Relaxed surfaces of BaPtSi3 (I4mm)

Miller indices refer to the conventional cell with roughly a = 4.4 Å, c = 10.0 Å. A slab's termination, or an adsorbate's site, needn't be the most stable one. Unless it was free, the lattice is the bulk crystal's, which may come from another functional.

A (101) slab (8 Ba, 8 Pt and 24 Si atoms), relaxed in r2SCAN with the first 18 atoms held:
40
Lattice="5.932 0 0 -2.6328 8.2096 0 0 0 32.0038" pbc="T T F"
Si 1.415 1.815 12.986
Si 3.065 5.92 12.986
Si 3.413 3.396 13.541
Si -0.87 7.501 13.541
Pt -0.325 2.515 14.579
Pt 1.324 6.619 14.579
Si 5.697 0.094 15.012
Si 1.415 4.199 15.012
Ba 2.683 1.306 16.002
Ba -1.599 5.41 16.002
Si -0.235 2.478 17.037
Si 1.415 6.583 17.037
Si 1.763 4.059 17.592
Si -2.519 8.164 17.592
Pt 3.957 3.178 18.63
Pt -0.325 7.282 18.63
Si 4.048 0.757 19.063
Si -0.235 4.862 19.063
Ba -2.546 8.167 7.909
Si 3.072 1.174 8.96
Si -1.17 5.242 9.02
Si -0.846 2.78 9.61
Si 0.753 6.789 9.632
Pt 1.311 1.854 10.502
Pt 2.968 5.96 10.515
Si 3.04 3.543 10.843
Si -1.204 7.636 10.945
Ba 4.337 0.652 11.999
Ba 0.068 4.728 12.022
Ba 1.017 1.985 19.991
Ba 2.681 6.066 20.02
Si 4.102 3.075 21.123
Si -0.137 7.321 21.075
Si 4.477 0.651 21.741
Si 0.087 4.639 21.756
Pt 2.306 3.836 22.488
Pt -1.945 7.926 22.498
Si 2.447 1.42 22.889
Si 4.079 5.489 22.96
Ba 1.111 6.705 24.089
